Relaxed point defects in SnClI (Pnma)

Each is one defect in a periodic cell, named by the atoms that it adds and removes. Nearby atoms may have rearranged, and its site needn't be the most stable one. Unless it was free, the lattice is the bulk crystal's, which may come from another functional.

One Cl vacancy (Cl15I16Sn16, charge +1), relaxed in r2SCAN+rVV10:
47
Lattice="-8.5254 -8.7683 0 8.5254 -8.7683 0 -8.5254 0 10.1411" pbc="T T T"
Cl -3.028 -7.647 0.505
Cl -3.022 -3.285 0.548
Cl -3.015 -12.057 0.55
Cl 5.473 -7.659 0.617
Sn -5.478 -7.662 1.411
Sn 3.079 -12.122 1.463
Sn -5.442 -12.004 1.485
Sn 2.898 -7.667 1.486
I -0.038 -14.31 1.832
I -0.079 -9.888 1.774
I -8.58 -9.823 1.751
I -0.078 -5.479 1.784
Sn -1.822 -16.494 3.115
I 4.159 -9.85 3.347
I -4.406 -9.821 3.333
I -4.367 -14.284 3.356
I -4.406 -5.533 3.352
Sn -1.166 -12.136 3.646
Sn -1.254 -7.697 3.556
Sn -1.164 -3.243 3.623
Cl -7.27 -12.073 4.557
Cl 1.253 -12.048 4.593
Cl 1.212 -7.694 4.569
Cl -9.6 -9.663 5.49
Cl -9.635 -5.603 5.574
Cl -1.217 -5.484 5.621
Cl -1.22 -9.851 5.656
Sn -7.306 -14.307 6.548
Sn 1.214 -9.812 6.589
Sn -7.284 -9.913 6.684
Sn -7.312 -5.414 6.706
I -4.151 -12.055 6.751
I -12.698 -7.67 6.813
I -4.166 -7.668 6.794
I -4.133 -3.26 6.757
I -8.453 -12.021 8.394
I 0.089 -7.654 8.45
I -8.433 -7.695 8.49
I -8.437 -3.312 8.468
Sn -11.523 -9.851 8.632
Sn -3.044 -9.913 8.554
Sn -11.533 -5.496 8.607
Sn -3.048 -5.436 8.55
Cl -5.469 -14.209 9.576
Cl -13.98 -9.911 9.596
Cl -5.462 -9.863 9.593
Cl -5.465 -5.516 9.589

One Cl vacancy (Cl15I16Sn16, charge -1), relaxed in r2SCAN+rVV10:
47
Lattice="-8.5254 -8.7683 0 8.5254 -8.7683 0 -8.5254 0 10.1411" pbc="T T T"
Cl -3.067 -12.092 0.546
Cl -3.003 -7.668 0.52
Cl 5.495 -7.675 0.548
Cl -3.05 -3.246 0.558
Sn -5.452 -7.669 1.372
Sn -5.556 -12.137 1.511
Sn 3.014 -11.989 1.542
Sn 3.081 -7.669 1.5
I -0.085 -9.871 1.644
I -0.102 -5.485 1.658
I 0.004 -14.336 1.929
I -8.494 -9.779 1.925
I -4.331 -14.258 3.336
I -4.411 -9.858 3.315
I -4.415 -5.524 3.346
I 4.197 -9.867 3.35
Sn -1.194 -12.018 3.536
Sn -1.179 -7.683 3.556
Sn -1.198 -3.327 3.577
Sn -9.443 -7.673 4.016
Cl -7.323 -12.197 4.528
Cl 1.204 -11.973 4.512
Cl 1.213 -7.692 4.475
Cl -1.258 -9.836 5.605
Cl -1.282 -5.536 5.567
Cl -9.755 -10.004 5.685
Cl -9.835 -5.324 5.694
Sn -7.201 -9.236 5.939
Sn -7.326 -5.89 6.163
Sn -7.388 -14.195 6.667
Sn 1.15 -9.924 6.695
I -4.241 -12.044 6.811
I -12.653 -7.67 6.792
I -4.258 -7.681 6.795
I -4.213 -3.287 6.797
I -8.312 -7.727 8.315
I -8.606 -12.243 8.484
I 0.025 -7.691 8.468
I -8.492 -3.18 8.52
Sn -11.513 -9.896 8.566
Sn -11.538 -5.437 8.578
Sn -3.069 -9.899 8.679
Sn -3.026 -5.391 8.686
Cl -5.453 -14.265 9.568
Cl -13.962 -9.871 9.577
Cl -5.515 -9.914 9.641
Cl -5.519 -5.459 9.645

One I vacancy (Cl16I15Sn16, charge +1), relaxed in r2SCAN+rVV10:
47
Lattice="-8.5254 -8.7683 0 8.5254 -8.7683 0 -8.5254 0 10.1411" pbc="T T T"
Cl -3.056 -12.024 0.537
Cl -3.045 -7.672 0.528
Cl -3.064 -3.275 0.521
Cl 5.505 -7.668 0.554
Sn -5.499 -12.097 1.498
Sn 3.02 -12.007 1.503
Sn -5.471 -7.67 1.556
Sn 3.094 -7.678 1.569
I -0.094 -14.228 1.739
I -8.616 -9.876 1.735
I -0.093 -5.479 1.679
I -0.09 -9.887 1.755
I -4.337 -9.883 3.343
I -4.335 -5.468 3.335
I -4.316 -14.239 3.368
I 4.208 -9.895 3.374
Sn -1.338 -12.092 3.502
Sn -1.3 -3.312 3.477
Sn -9.671 -7.681 3.627
Sn -1.228 -7.688 3.587
Cl -7.293 -12.059 4.52
Cl 1.234 -12.086 4.541
Cl -7.252 -7.682 4.51
Cl 1.229 -7.654 4.519
Cl -1.203 -9.835 5.593
Cl -1.212 -5.461 5.596
Cl -9.704 -9.846 5.671
Cl -9.697 -5.499 5.672
Sn -7.214 -10.181 6.37
Sn -7.187 -5.159 6.392
Sn -7.317 -14.34 6.617
Sn 1.219 -9.766 6.607
I -4.2 -12.023 6.784
I -12.722 -7.659 6.789
I -4.174 -7.649 6.788
I -4.222 -3.311 6.805
I -8.424 -12.076 8.399
I -8.419 -3.251 8.374
I 0.051 -7.678 8.46
Sn -3.079 -9.809 8.638
Sn -3.073 -5.53 8.648
Sn -11.64 -9.876 8.651
Sn -11.639 -5.451 8.654
Cl -5.512 -14.258 9.598
Cl -14.038 -9.875 9.596
Cl -5.524 -9.81 9.614
Cl -5.514 -5.546 9.624

One I vacancy (Cl16I15Sn16, charge -1), relaxed in r2SCAN+rVV10:
47
Lattice="-8.5254 -8.7683 0 8.5254 -8.7683 0 -8.5254 0 10.1411" pbc="T T T"
Cl -3.089 -12.106 0.473
Cl -3.023 -7.689 0.513
Cl 5.484 -7.668 0.542
Cl -3.097 -3.195 0.475
Sn -5.538 -12.048 1.52
Sn 2.989 -12.018 1.529
Sn -5.433 -7.67 1.465
Sn 3.061 -7.67 1.529
I -0.138 -5.473 1.581
I -0.128 -9.903 1.706
I -0.053 -14.224 1.774
I -8.548 -9.846 1.753
I -4.306 -14.262 3.324
I -4.319 -9.923 3.281
I 4.21 -9.859 3.347
I -4.319 -5.429 3.27
Sn -1.172 -7.667 3.495
Sn -1.113 -3.251 3.592
Sn -1.137 -12.118 3.686
Sn -9.753 -7.649 3.662
Cl -7.274 -12.15 4.487
Cl -7.156 -7.659 4.454
Cl 1.212 -7.644 4.456
Cl 1.25 -12.003 4.565
Cl -1.263 -9.791 5.584
Cl -9.683 -9.672 5.641
Cl -1.271 -5.482 5.581
Cl -9.681 -5.685 5.656
Sn -7.396 -14.158 6.628
Sn 1.144 -9.96 6.629
I -4.203 -7.65 6.704
I -4.177 -12.085 6.767
Sn -7.207 -9.275 6.764
I -12.767 -7.663 6.806
Sn -7.178 -6.189 6.833
I -4.221 -3.275 6.788
I -8.57 -12.069 8.395
I 0.019 -7.652 8.435
I -8.593 -3.222 8.407
Sn -11.57 -9.92 8.542
Sn -3.041 -9.929 8.63
Sn -11.585 -5.455 8.572
Sn -3.045 -5.426 8.658
Cl -5.482 -14.224 9.585
Cl -14.004 -9.907 9.586
Cl -5.549 -9.812 9.566
Cl -5.537 -5.566 9.581

One Sn vacancy (Cl16I16Sn15, charge -2), relaxed in r2SCAN+rVV10:
47
Lattice="-8.5254 -8.7683 0 8.5254 -8.7683 0 -8.5254 0 10.1411" pbc="T T T"
Cl -2.999 -7.669 0.43
Cl -3.027 -12.076 0.519
Cl 5.505 -7.657 0.537
Cl -3.029 -3.266 0.548
Sn -5.448 -11.837 1.547
Sn 3.104 -7.678 1.521
Sn 3.07 -12.295 1.565
I -0.068 -14.242 1.722
I -8.593 -9.878 1.738
I -0.086 -9.877 1.728
I -0.099 -5.473 1.725
I -4.335 -14.271 3.337
I -4.231 -9.917 3.312
I 4.202 -9.849 3.352
I -4.257 -5.474 3.351
Sn -9.697 -7.682 3.533
Sn -1.291 -7.688 3.491
Sn -1.306 -12.044 3.555
Sn -1.316 -3.33 3.558
Cl -7.32 -12.09 4.533
Cl 1.208 -12.057 4.537
Cl -7.268 -7.684 4.509
Cl 1.181 -7.681 4.506
Cl -1.207 -9.857 5.61
Cl -9.743 -9.843 5.596
Cl -9.737 -5.49 5.604
Cl -1.211 -5.478 5.614
Sn -7.29 -9.862 6.507
Sn -7.279 -5.476 6.513
Sn -7.295 -14.235 6.583
Sn 1.236 -9.862 6.579
I -4.167 -12.067 6.817
I -12.73 -7.657 6.827
I -4.178 -7.673 6.758
I -4.194 -3.273 6.794
I -8.441 -12.044 8.389
I -8.397 -7.678 8.378
I 0.096 -7.678 8.406
I -8.431 -3.303 8.389
Sn -3.097 -9.917 8.6
Sn -3.099 -5.426 8.585
Sn -11.606 -9.712 8.813
Sn -11.606 -5.609 8.81
Cl -14.024 -9.876 9.645
Cl -5.485 -9.877 9.593
Cl -5.485 -5.513 9.575
Cl -5.506 -14.232 9.651

One interstitial Cl atom (Cl17I16Sn16, charge +1), loosely relaxed in r2SCAN+rVV10:
49
Lattice="-8.5254 -8.7683 0 8.5254 -8.7683 0 -8.5254 0 10.1411" pbc="T T T"
Cl -3.081 -3.145 0.331
Cl 5.402 -7.715 0.467
Cl -3.048 -12.097 0.598
Cl -3.247 -7.587 0.665
Sn -5.748 -7.863 1.346
Sn 3.034 -11.781 1.388
Sn -5.481 -12.095 1.506
Sn 2.966 -7.579 1.451
I 0.026 -5.491 1.735
I -0.298 -14.324 1.795
I -8.737 -9.995 1.79
I -0.12 -9.853 1.758
Cl -5.542 -6.036 3.24
I -4.473 -9.87 3.325
I 4.088 -9.738 3.295
I -4.369 -14.322 3.365
Sn -1.294 -11.976 3.535
I -3.329 -4.586 3.524
Sn -0.881 -3.258 3.584
Sn -10.045 -7.483 3.704
Sn -1.176 -7.623 3.764
Cl 1.156 -12.093 4.541
Cl -7.204 -12.243 4.604
Cl 1.249 -7.72 4.624
Cl -7.623 -7.893 4.703
Cl -9.822 -10.303 5.559
Cl -1.272 -9.836 5.642
Cl -9.883 -5.505 5.599
Cl -1.103 -5.614 5.85
Sn -7.395 -5.618 6.512
Sn 1.22 -10.036 6.587
I -4.246 -12.105 6.742
Sn -7.37 -9.967 6.735
I -4.308 -7.624 6.715
I -12.716 -7.79 6.835
Sn -7.239 -14.458 6.903
I -4.287 -3.296 6.88
I -8.568 -7.743 8.423
I -8.54 -3.383 8.369
Sn -3.057 -9.936 8.458
I -8.483 -12.156 8.565
I 0.083 -7.864 8.593
Sn -3.094 -5.61 8.636
Sn -11.593 -10.034 8.707
Sn -11.668 -5.585 8.673
Cl -5.57 -14.269 9.617
Cl -14.06 -10.048 9.592
Cl -5.578 -9.9 9.555
Cl -5.545 -5.485 9.576

One interstitial Cl atom (Cl17I16Sn16, charge -1), relaxed in r2SCAN+rVV10:
49
Lattice="-8.5254 -8.7683 0 8.5254 -8.7683 0 -8.5254 0 10.1411" pbc="T T T"
Cl -2.602 -12.093 0.324
Cl 5.378 -7.536 0.446
Cl -3.143 -7.716 0.45
Cl -2.997 -3.305 0.531
Cl 0.97 -3.295 1.188
Sn 2.956 -7.647 1.442
Sn 3.058 -12.047 1.503
Sn -5.563 -7.647 1.459
Sn -4.997 -12.08 1.592
I -8.83 -9.264 1.645
I -0.074 -14.224 1.83
I -0.127 -9.885 1.812
I -0.314 -6.069 1.778
Sn -0.84 -3.253 3.041
I 4.173 -9.844 3.284
I -4.366 -5.491 3.324
I -4.382 -9.649 3.441
I -4.415 -14.506 3.509
Sn -1.203 -12.059 3.558
Sn -1.445 -7.756 3.824
Sn -9.926 -7.603 3.752
Cl -7.166 -12.009 4.491
Cl 1.22 -12.044 4.548
Cl 1.14 -7.83 4.628
Cl -7.367 -7.612 4.58
Cl -1.212 -5.387 5.505
Cl -9.748 -9.898 5.558
Cl -1.278 -9.959 5.734
Cl -9.79 -5.44 5.686
Sn -7.319 -14.246 6.443
Sn -7.319 -9.847 6.481
Sn 1.199 -9.872 6.599
Sn -7.319 -5.486 6.571
I -4.186 -3.256 6.723
I -4.199 -12.039 6.799
I -12.773 -7.706 6.826
I -4.218 -7.675 6.805
I -8.348 -12.068 8.324
I -8.628 -3.341 8.251
I -8.417 -7.699 8.424
I 0.08 -7.598 8.376
Sn -11.541 -9.895 8.59
Sn -3.048 -9.861 8.627
Sn -11.589 -5.506 8.628
Sn -3.026 -5.439 8.577
Cl -5.506 -14.212 9.587
Cl -5.485 -9.92 9.602
Cl -5.467 -5.326 9.596
Cl -13.946 -10.042 9.653

One interstitial I atom (Cl16I17Sn16, charge +1), loosely relaxed in r2SCAN+rVV10:
49
Lattice="-8.5254 -8.7683 0 8.5254 -8.7683 0 -8.5254 0 10.1411" pbc="T T T"
Cl -3.093 -12.061 0.575
Cl -3.1 -7.665 0.595
Cl 5.516 -7.607 0.617
Cl -3.014 -3.343 0.621
Sn -5.59 -12.208 1.522
Sn -5.602 -7.54 1.531
Sn 3.06 -12.034 1.576
I -8.662 -9.851 1.635
Sn 3.063 -7.711 1.563
I -0.089 -14.237 1.822
I -0.088 -5.529 1.811
I -0.114 -9.841 1.883
I -4.375 -9.883 3.325
I -4.338 -14.256 3.402
I 4.204 -9.881 3.421
I -4.362 -5.493 3.409
Sn -9.884 -7.79 3.491
Sn -1.35 -3.241 3.474
Sn -1.295 -12.119 3.635
Sn -1.31 -7.659 3.632
Cl -7.285 -12.172 4.346
Cl -7.304 -7.587 4.413
Cl 1.222 -11.993 4.53
Cl 1.206 -7.763 4.533
Cl -9.597 -9.911 5.252
Sn -6.617 -9.889 5.644
Cl -1.201 -5.487 5.559
Cl -9.722 -5.416 5.593
Cl -1.25 -9.881 5.706
Sn -7.23 -14.458 6.364
Sn -7.224 -5.273 6.418
Sn 1.189 -9.87 6.641
I -12.678 -7.642 6.797
I -4.165 -3.305 6.815
I -4.234 -12.028 6.882
I -4.241 -7.726 6.872
I -8.373 -9.89 8.391
I 0.08 -7.64 8.388
I -8.432 -3.319 8.423
I -8.502 -12.732 8.581
I -8.532 -7.052 8.591
Sn -2.955 -9.874 8.671
Sn -11.594 -5.526 8.728
Sn -3.066 -5.446 8.721
Sn -11.802 -9.854 8.763
Cl -5.509 -14.288 9.699
Cl -14.202 -9.866 9.668
Cl -5.506 -5.485 9.686
Cl -5.315 -9.874 9.786

One interstitial I atom (Cl16I17Sn16, charge -1), loosely relaxed in r2SCAN+rVV10:
49
Lattice="-8.5254 -8.7683 0 8.5254 -8.7683 0 -8.5254 0 10.1411" pbc="T T T"
Cl 5.311 -7.681 0.367
Cl -3.215 -7.608 0.37
Cl -3.074 -3.283 0.405
Cl -3.105 -12.108 0.535
Sn 2.78 -7.838 1.223
Sn -5.74 -7.514 1.218
Sn 3.002 -12.068 1.398
I 1.941 -3.324 1.365
I -8.84 -9.302 1.561
I -0.347 -6.027 1.624
I -0.221 -14.249 1.828
I -0.25 -9.875 1.791
Sn -4.22 -12.093 2.929
Sn -0.577 -3.266 3.049
I 4.105 -9.946 3.149
I -4.405 -5.397 3.164
I -4.524 -14.979 3.438
I -4.534 -9.189 3.388
Sn -1.061 -12.061 3.714
Sn -9.912 -7.673 3.813
Sn -1.415 -7.705 3.821
Cl 1.333 -12.054 4.615
Cl 1.108 -7.824 4.644
Cl -7.414 -7.606 4.65
Cl -7.039 -12.003 4.734
Cl -1.165 -5.28 5.427
Cl -9.725 -10.034 5.501
Cl -1.257 -9.982 5.729
Cl -9.776 -5.377 5.684
Sn -7.34 -14.233 6.567
Sn -7.359 -9.859 6.608
I -4.14 -12.021 6.671
Sn 1.245 -9.835 6.691
I -12.579 -7.727 6.675
I -4.097 -7.618 6.652
Sn -7.264 -5.506 6.706
I -4.29 -3.266 6.789
I -8.463 -12.09 8.431
I -8.587 -7.702 8.411
I -0.069 -7.589 8.368
I -8.557 -3.319 8.433
Sn -3.021 -9.815 8.535
Sn -11.534 -5.479 8.532
Sn -3.155 -5.486 8.632
Sn -11.68 -9.833 8.679
Cl -5.618 -5.745 9.326
Cl -5.529 -14.192 9.35
Cl -5.528 -9.917 9.378
Cl -14.152 -9.603 9.382

One interstitial Sn atom (Cl16I16Sn17, charge +4), loosely relaxed in r2SCAN+rVV10:
49
Lattice="-8.5254 -8.7683 0 8.5254 -8.7683 0 -8.5254 0 10.1411" pbc="T T T"
Cl -2.866 -11.965 0.528
Cl -3.111 -7.729 0.46
Cl 5.426 -7.648 0.453
Cl -3.177 -3.282 0.467
Sn 1.031 -3.312 0.681
Sn 2.948 -7.846 1.227
Sn -5.589 -7.565 1.231
I -0.126 -14.28 1.703
Sn 2.861 -12.084 1.703
I -0.056 -9.82 1.742
I -0.339 -5.485 1.669
I -0.333 -1.158 1.695
Sn -4.883 -12.095 1.778
I 4.134 -9.836 3.267
I -4.383 -5.565 3.251
I -4.391 -14.248 3.414
I -4.469 -9.897 3.407
Sn -1.06 -12.038 3.624
Sn -1.217 -7.951 3.805
Sn -9.813 -7.359 3.768
Sn -1.634 -3.292 4.171
Cl 1.322 -12.115 4.483
Cl -7.32 -7.721 4.51
Cl 1.253 -7.595 4.529
Cl -7.499 -12.097 4.566
Cl -1.123 -9.846 5.622
Cl -9.691 -5.487 5.611
Cl -9.796 -9.799 5.687
Cl -1.271 -5.556 5.737
Sn -7.011 -5.818 6.434
Sn 1.622 -9.473 6.523
Sn -7.285 -9.975 6.648
Sn -7.265 -14.112 6.675
I -4.231 -7.704 6.694
I -12.754 -7.622 6.689
I -4.1 -3.281 6.65
I -4.196 -12.054 6.8
I -8.486 -3.216 8.236
I -8.384 -7.67 8.387
I 0.154 -7.689 8.413
Sn -2.996 -5.567 8.428
I -8.496 -12.048 8.49
Sn -11.513 -9.758 8.463
Sn -3.084 -9.92 8.716
Sn -11.611 -5.371 8.758
Cl -14.024 -9.981 9.484
Cl -5.455 -5.346 9.548
Cl -5.566 -14.271 9.559
Cl -5.57 -9.867 9.564

One interstitial Sn atom (Cl16I16Sn17, charge +2), loosely relaxed in r2SCAN+rVV10:
49
Lattice="-8.5254 -8.7683 0 8.5254 -8.7683 0 -8.5254 0 10.1411" pbc="T T T"
Sn 1.175 -3.301 0.281
Cl -3.087 -7.661 0.536
Cl 5.427 -7.631 0.513
Cl -3.153 -3.27 0.496
Cl -2.859 -12.059 0.636
Sn 2.994 -7.741 1.432
Sn -5.526 -7.608 1.453
Sn 2.93 -12.053 1.626
I -0.076 -14.324 1.712
I -8.778 -9.867 1.731
I -0.08 -9.782 1.714
I -0.309 -5.478 1.71
Sn -4.924 -12.067 2.058
I 4.145 -9.862 3.329
I -4.374 -5.481 3.339
Sn -1.099 -12.069 3.505
I -4.197 -9.693 3.529
I -4.197 -14.444 3.555
Sn -1.341 -7.818 3.64
Sn -9.851 -7.545 3.634
Sn -1.35 -3.284 3.777
Cl 1.287 -12.078 4.424
Cl -7.343 -12.087 4.522
Cl -7.309 -7.757 4.504
Cl 1.212 -7.599 4.505
Cl -1.175 -9.766 5.526
Cl -9.7 -5.561 5.498
Cl -9.769 -9.88 5.656
Cl -1.249 -5.454 5.676
Sn 1.369 -9.556 6.39
Sn -7.164 -5.756 6.381
Sn -7.307 -14.168 6.636
Sn -7.31 -9.931 6.63
I -4.237 -12.039 6.825
I -12.727 -7.714 6.828
I -4.211 -7.632 6.812
I -4.205 -3.259 6.786
I -8.813 -3.333 7.885
I -8.428 -7.654 8.373
I 0.094 -7.716 8.387
I -8.456 -12.059 8.479
Sn -3.037 -5.477 8.543
Sn -11.54 -9.864 8.585
Sn -3.112 -9.878 8.704
Sn -11.654 -5.459 8.719
Cl -5.568 -14.313 9.622
Cl -13.984 -9.921 9.642
Cl -5.558 -9.813 9.632
Cl -5.521 -5.42 9.568
